Relaxed structures: Fm-3m RbCl(100) on Pnma SrH2(100)

5 cells of RbCl(100) on 4 of SrH2(100), with [031] along [021]; the film is strained by +4.6% and −0.5% in the plane and −0.2% along its normal. The learned potential PET-MAD placed the film on the substrate, for up to three pairs of terminations. DFT then relaxed up to 6 Å on each side of the interface, with the rest of the substrate held and the rest of the film rigid, and the same atoms of each slab alone.

The interface (30 Cl, 96 H, 30 Rb and 48 Sr atoms), relaxed in r2SCAN+rVV10:
204
Lattice="7.6627 7.2865 0 -7.6627 7.2865 0 0 0 50.4" pbc="T T F"
H -4.786 4.979 6.877
H -0.955 4.979 6.877
H 2.877 4.979 6.877
H -0.955 12.266 6.877
H -4.784 7.912 7.151
H -0.952 7.912 7.151
H 2.879 7.912 7.151
H 6.71 7.912 7.151
Sr -2.866 6.364 7.746
Sr 0.965 6.364 7.746
Sr 4.797 6.364 7.746
Sr 0.965 13.65 7.746
Sr -0.955 2.851 8.098
Sr 2.877 2.851 8.098
Sr -0.955 10.138 8.098
Sr 2.877 10.138 8.098
H -2.873 4.082 8.688
H 0.959 4.082 8.688
H -2.873 11.369 8.688
H 0.959 11.369 8.688
H 0.962 1.266 9.334
H -2.869 8.553 9.334
H 0.962 8.553 9.334
H 4.794 8.553 9.334
H -4.786 5.961 9.718
H -0.955 5.961 9.718
H 2.877 5.961 9.718
H -0.955 13.247 9.718
H -0.955 3.109 10.503
H 2.876 3.109 10.503
H -0.955 10.395 10.503
H 2.876 10.395 10.503
Sr -2.87 4.469 11.073
Sr 0.961 4.469 11.073
Sr -2.87 11.755 11.073
Sr 0.961 11.755 11.073
Sr -4.787 8.076 11.165
Sr -0.956 8.076 11.165
Sr 2.876 8.076 11.165
Sr 6.707 8.076 11.165
H -6.703 6.769 11.81
H -2.872 6.769 11.81
H 0.96 6.769 11.81
H 4.791 6.769 11.81
H 0.958 2.345 12.537
H -2.873 9.632 12.537
H 0.958 9.632 12.537
H 4.789 9.632 12.537
H -4.789 4.941 12.875
H -0.958 4.941 12.875
H 2.874 4.941 12.875
H -0.958 12.228 12.875
H -4.789 7.804 13.626
H -0.958 7.804 13.626
H 2.874 7.804 13.626
H 6.705 7.804 13.626
Sr -6.705 6.466 14.219
Sr -2.873 6.466 14.219
Sr 0.958 6.466 14.219
Sr 4.789 6.466 14.219
Sr -0.958 2.823 14.352
Sr 2.874 2.823 14.352
Sr -0.958 10.11 14.352
Sr 2.874 10.11 14.352
H -2.873 4.161 14.945
H 0.958 4.161 14.945
H -2.873 11.448 14.945
H 0.958 11.448 14.945
H 0.958 1.298 15.696
H -2.873 8.585 15.696
H 0.958 8.585 15.696
H 4.789 8.585 15.696
H -4.789 5.988 16.034
H -0.958 5.988 16.034
H 2.873 5.988 16.034
H -0.958 13.275 16.034
H -0.958 3.125 16.786
H 2.874 3.125 16.786
H -0.958 10.412 16.786
H 2.874 10.412 16.786
Sr -2.873 4.463 17.378
Sr 0.958 4.463 17.378
Sr -2.873 11.75 17.378
Sr 0.958 11.75 17.378
Sr -4.789 8.107 17.512
Sr -0.958 8.106 17.512
Sr 2.873 8.107 17.512
Sr 6.705 8.106 17.512
H -6.705 6.768 18.104
H -2.873 6.768 18.104
H 0.958 6.768 18.104
H 4.789 6.769 18.104
H 0.958 2.345 18.856
H -2.873 9.632 18.856
H 0.958 9.632 18.856
H 4.789 9.632 18.856
H -4.789 4.941 19.194
H -0.958 4.941 19.194
H 2.874 4.941 19.194
H -0.958 12.228 19.194
H -4.773 7.818 19.938
H -0.979 7.827 19.931
H 2.859 7.807 19.97
H 6.722 7.79 19.974
Sr -0.998 2.84 20.541
Sr 0.921 6.471 20.487
Sr -6.666 6.463 20.556
Sr -2.872 6.529 20.603
Sr 4.788 6.469 20.625
Sr 2.887 10.145 20.61
Sr 2.889 2.826 20.668
Sr -0.92 10.111 20.744
H 0.917 4.142 21.099
H -2.878 4.225 21.244
H -2.851 11.438 21.296
H 1.008 11.445 21.296
H 4.775 8.79 21.792
H 0.992 1.41 21.985
H 0.899 8.533 21.991
H -2.853 8.626 22.107
H 2.658 5.854 22.204
H -0.719 13.19 22.331
H -4.785 6.023 22.519
H -0.952 5.98 22.469
H -1.006 3.157 22.915
H 2.865 10.454 23.017
H 2.905 3.172 23.138
H -0.88 10.467 23.224
H 4.796 6.714 23.294
Sr 0.91 4.357 23.434
Sr 2.855 8.038 23.571
Sr 6.669 8.152 23.581
Sr -2.864 4.287 23.679
Sr -2.85 11.696 23.685
Sr 1.036 11.747 23.779
Sr -0.85 8.088 24.125
Sr -4.787 8.253 24.137
H 1.141 6.448 24.598
H -6.838 6.815 24.583
H -2.912 6.555 24.695
H 4.671 9.244 24.673
H 0.769 2.338 24.814
H 1.158 9.425 24.806
H -2.712 9.54 24.909
Cl 4.46 5.932 26.455
Cl 1.355 12.022 27.028
Rb -0.139 0.535 27.136
Rb 2.872 9.117 27.101
Cl -1.756 3.513 27.179
Rb 1.294 4.747 27.162
Cl -0.337 7.62 27.276
Cl -4.82 9.071 27.303
Rb -1.698 10.474 27.334
Rb -3.304 6.265 27.428
Cl -0.237 0.379 30.404
Rb -1.715 3.34 30.436
Cl 1.382 4.797 30.423
Rb 4.406 6.223 30.411
Cl 2.889 9.122 30.39
Rb 1.345 12.049 30.408
Rb -0.198 7.683 30.491
Rb -4.819 9.142 30.507
Cl -1.732 10.623 30.506
Cl -3.283 6.232 30.573
Rb -0.194 0.399 33.718
Cl -1.727 3.314 33.718
Rb 1.338 4.771 33.718
Rb -3.26 6.229 33.718
Cl 4.403 6.229 33.718
Cl -0.194 7.686 33.718
Cl -4.792 9.143 33.718
Rb 2.871 9.143 33.718
Rb -1.727 10.601 33.718
Cl 1.338 12.058 33.718
Cl -0.194 0.399 36.986
Rb -1.727 3.314 36.986
Cl 1.338 4.771 36.986
Cl -3.26 6.229 36.986
Rb 4.403 6.229 36.986
Rb -0.194 7.686 36.986
Rb -4.792 9.143 36.986
Cl 2.871 9.143 36.986
Cl -1.727 10.601 36.986
Rb 1.338 12.058 36.986
Rb -0.183 0.409 40.26
Cl -1.734 3.314 40.265
Rb 1.35 4.781 40.26
Rb -3.248 6.238 40.26
Cl 4.396 6.228 40.265
Cl -0.201 7.686 40.265
Cl -4.799 9.143 40.265
Rb 2.883 9.153 40.26
Rb -1.715 10.61 40.26
Cl 1.331 12.058 40.265
Cl -0.196 0.399 43.515
Rb -1.727 3.315 43.511
Cl 1.337 4.771 43.515
Cl -3.261 6.228 43.515
Rb 4.403 6.23 43.511
Rb -0.195 7.687 43.511
Rb -4.792 9.145 43.511
Cl 2.869 9.143 43.515
Cl -1.728 10.6 43.515
Rb 1.338 12.059 43.511

The strained slab of Fm-3m RbCl(100) alone (30 Cl and 30 Rb atoms), relaxed in r2SCAN+rVV10:
60
Lattice="7.6627 7.2865 0 -7.6627 7.2865 0 0 0 30.24" pbc="T T F"
Rb -0.186 0.415 6.973
Cl -1.722 3.322 6.964
Rb 1.33 4.787 6.968
Rb -3.26 6.245 6.979
Cl 4.395 6.25 6.959
Cl -0.194 7.706 6.963
Cl -4.8 9.165 6.963
Rb 2.872 9.159 6.97
Rb -1.731 10.613 6.975
Cl 1.332 12.076 6.966
Cl -0.188 0.413 10.205
Rb -1.722 3.325 10.205
Cl 1.338 4.784 10.203
Cl -3.254 6.246 10.203
Rb 4.407 6.238 10.2
Rb -0.187 7.698 10.209
Rb -4.79 9.155 10.211
Cl 2.874 9.158 10.206
Cl -1.727 10.609 10.203
Rb 1.343 12.069 10.208
Rb -0.191 0.399 13.485
Cl -1.723 3.314 13.485
Rb 1.342 4.771 13.485
Rb -3.256 6.229 13.485
Cl 4.407 6.229 13.485
Cl -0.191 7.686 13.485
Cl -4.789 9.143 13.485
Rb 2.874 9.143 13.485
Rb -1.723 10.601 13.485
Cl 1.342 12.058 13.485
Cl -0.191 0.399 16.753
Rb -1.723 3.314 16.753
Cl 1.342 4.771 16.753
Cl -3.256 6.229 16.753
Rb 4.407 6.229 16.753
Rb -0.191 7.686 16.753
Rb -4.789 9.143 16.753
Cl 2.874 9.143 16.753
Cl -1.723 10.601 16.753
Rb 1.342 12.058 16.753
Rb -0.179 0.409 20.027
Cl -1.73 3.314 20.032
Rb 1.354 4.781 20.027
Rb -3.244 6.238 20.027
Cl 4.4 6.229 20.032
Cl -0.198 7.686 20.032
Cl -4.795 9.143 20.032
Rb 2.886 9.153 20.027
Rb -1.712 10.61 20.027
Cl 1.335 12.058 20.032
Cl -0.192 0.399 23.281
Rb -1.724 3.315 23.277
Cl 1.34 4.771 23.281
Cl -3.257 6.228 23.281
Rb 4.406 6.23 23.277
Rb -0.191 7.687 23.277
Rb -4.789 9.145 23.277
Cl 2.873 9.143 23.281
Cl -1.725 10.6 23.281
Rb 1.341 12.059 23.277
